Relaxed crystal structures

TiSn4O10 (P-1), relaxed in HSE06:
{"group": "P-1", "cell": {"a": 4.724, "b": 5.667, "c": 13.338, "alpha": 78.75, "beta": 89.93, "gamma": 89.92}, "sites": [["Ti", "2i", 0.0002, 0.3984, 0.8014], ["Sn", "1a", 0, 0, 0], ["Sn", "1e", 0.5, 0.5, 0], ["Sn", "2i", -0.0001, 0.7964, 0.6016], ["Sn", "2i", 0.4975, 0.3007, 0.6026], ["Sn", "2i", 0.4997, 0.1013, 0.1995], ["O", "2i", 0.1893, 0.3234, 0.9342], ["O", "2i", 0.1913, 0.5249, 0.3322], ["O", "2i", 0.1908, 0.7022, 0.7435], ["O", "2i", 0.1904, 0.9058, 0.142], ["O", "2i", 0.191, 0.1182, 0.5398], ["O", "2i", 0.2933, 0.2162, 0.7414], ["O", "2i", 0.2936, 0.4176, 0.1384], ["O", "2i", 0.3066, 0.6174, 0.5386], ["O", "2i", 0.3122, 0.0222, 0.3393], ["O", "2i", 0.3117, 0.8215, 0.9408]]}

CaTi2SnO6 (Amm2), relaxed in HSE06:
{"group": "Amm2", "cell": {"a": 3.696, "b": 7.48, "c": 9.333}, "sites": [["Ca", "2a", 0, 0, 0], ["Ti", "4e", 0.5, 0.2487, 0.2816], ["Sn", "2a", 0, 0, 0.496], ["O", "2b", 0.5, 0, 0.3655], ["O", "2b", 0.5, 0, 0.821], ["O", "4d", 0, 0.2389, 0.3492], ["O", "4e", 0.5, 0.1972, 0.1019]]}

CaTi2SnO6 (Pmn21), relaxed in HSE06:
{"group": "Pmn2_1", "cell": {"a": 7.647, "b": 5.551, "c": 5.606}, "sites": [["Ca", "2a", 0, 0.7772, 0.01], ["Sn", "2a", 0, 0.2657, 0.5565], ["Ti", "4b", 0.2559, 0.2476, 0.0057], ["O", "2a", 0, 0.2306, -0.0356], ["O", "2a", 0, 0.7494, 0.4202], ["O", "4b", 0.2372, 0.0271, 0.6851], ["O", "4b", 0.2159, 0.53, 0.7432]]}

TiSn2O6 (P42/mnm), relaxed in HSE06:
{"group": "P4_2/mnm", "cell": {"a": 4.694, "c": 9.348}, "sites": [["Ti", "2a", 0, 0, 0], ["Sn", "4e", 0, 0, 0.3338], ["O", "4f", 0.2971, 0.2971, 0], ["O", "8j", 0.3093, 0.3093, 0.3397]]}

TiSn4O10 (P42/mnm), relaxed in HSE06:
{"group": "P4_2/mnm", "cell": {"a": 4.719, "c": 15.729}, "sites": [["Ti", "2a", 0, 0, 0], ["Sn", "4e", 0, 0, 0.1981], ["Sn", "4e", 0, 0, 0.4017], ["O", "4f", 0.2973, 0.2973, 0], ["O", "8j", 0.3061, 0.3061, 0.1997], ["O", "8j", 0.3094, 0.3094, 0.405]]}

TiSn4O10 (P-421m), relaxed in HSE06:
{"group": "P-42_1m", "cell": {"a": 4.718, "c": 15.731}, "sites": [["Ti", "2c", 0, 0.5, 0.0461], ["Sn", "2c", 0, 0.5, 0.2448], ["Sn", "2c", 0, 0.5, 0.4488], ["Sn", "2c", 0, 0.5, 0.6526], ["Sn", "2c", 0, 0.5, 0.8561], ["O", "4e", 0.3016, 0.8016, 0.0433], ["O", "4e", 0.3061, 0.8061, 0.2455], ["O", "4e", 0.3061, 0.8061, 0.4492], ["O", "4e", 0.3062, 0.8062, 0.653], ["O", "4e", 0.3093, 0.8093, 0.8582]]}

TiSn8GeO20 (Cmm2), relaxed in HSE06:
{"group": "Cmm2", "cell": {"a": 6.65, "b": 6.655, "c": 15.68}, "sites": [["Ti", "2a", 0, 0, 0.0447], ["Sn", "2a", 0, 0, 0.2438], ["Sn", "2a", 0, 0, 0.4486], ["Sn", "2a", 0, 0, 0.6532], ["Sn", "2a", 0, 0, 0.8575], ["Ge", "2b", 0, 0.5, 0.9526], ["Sn", "2b", 0, 0.5, 0.7569], ["Sn", "2b", 0, 0.5, 0.5514], ["Sn", "2b", 0, 0.5, 0.3463], ["Sn", "2b", 0, 0.5, 0.1413], ["O", "4d", 0.3053, 0, 0.04], ["O", "4d", 0.3064, 0, 0.2439], ["O", "4d", 0.3062, 0, 0.449], ["O", "4d", 0.3064, 0, 0.6541], ["O", "4d", 0.3125, 0, 0.8611], ["O", "4e", 0, 0.203, 0.9563], ["O", "4e", 0, 0.1932, 0.7557], ["O", "4e", 0, 0.1939, 0.5511], ["O", "4e", 0, 0.1939, 0.3464], ["O", "4e", 0, 0.1894, 0.1403]]}
